Relaxed structures: Na4AsBr

In Na4AsBr, one Br atom in 4 was replaced by S or Te. All runs used one cell of 24 atoms, in which the atoms and the lattice relaxed.

Na4AsBr (I4/mmm), relaxed in PBE (GPAW):
{"group": "I4/mmm", "cell": {"a": 6.706, "c": 7.801}, "sites": [["As", "2b", 0, 0, 0.5], ["Br", "2a", 0, 0, 0], ["Na", "8f", 0.25, 0.25, 0.25]]}

S substituting for Br in Na4AsBr (I4/mmm), 1 in 4, relaxed in PBE (GPAW):
{"group": "I4/mmm", "cell": {"a": 9.538, "c": 15.197}, "sites": [["As", "4c", 0, 0.5, 0], ["As", "4e", 0, 0, 0.2513], ["Br", "2b", 0, 0, 0.5], ["Br", "4d", 0, 0.5, 0.25], ["Na", "16n", 0, 0.2386, 0.1137], ["Na", "16n", 0, 0.254, 0.3722], ["S", "2a", 0, 0, 0]]}

Te substituting for Br in Na4AsBr (I4/mmm), 1 in 4, spin-polarized, relaxed in PBE (GPAW):
{"group": "I4/mmm", "cell": {"a": 9.691, "c": 15.348}, "sites": [["As", "4c", 0, 0.5, 0], ["As", "4e", 0, 0, 0.2505], ["Br", "2b", 0, 0, 0.5], ["Br", "4d", 0, 0.5, 0.25], ["Na", "16n", 0, 0.2537, 0.376], ["Na", "16n", 0, 0.2546, 0.1215], ["Te", "2a", 0, 0, 0]]}
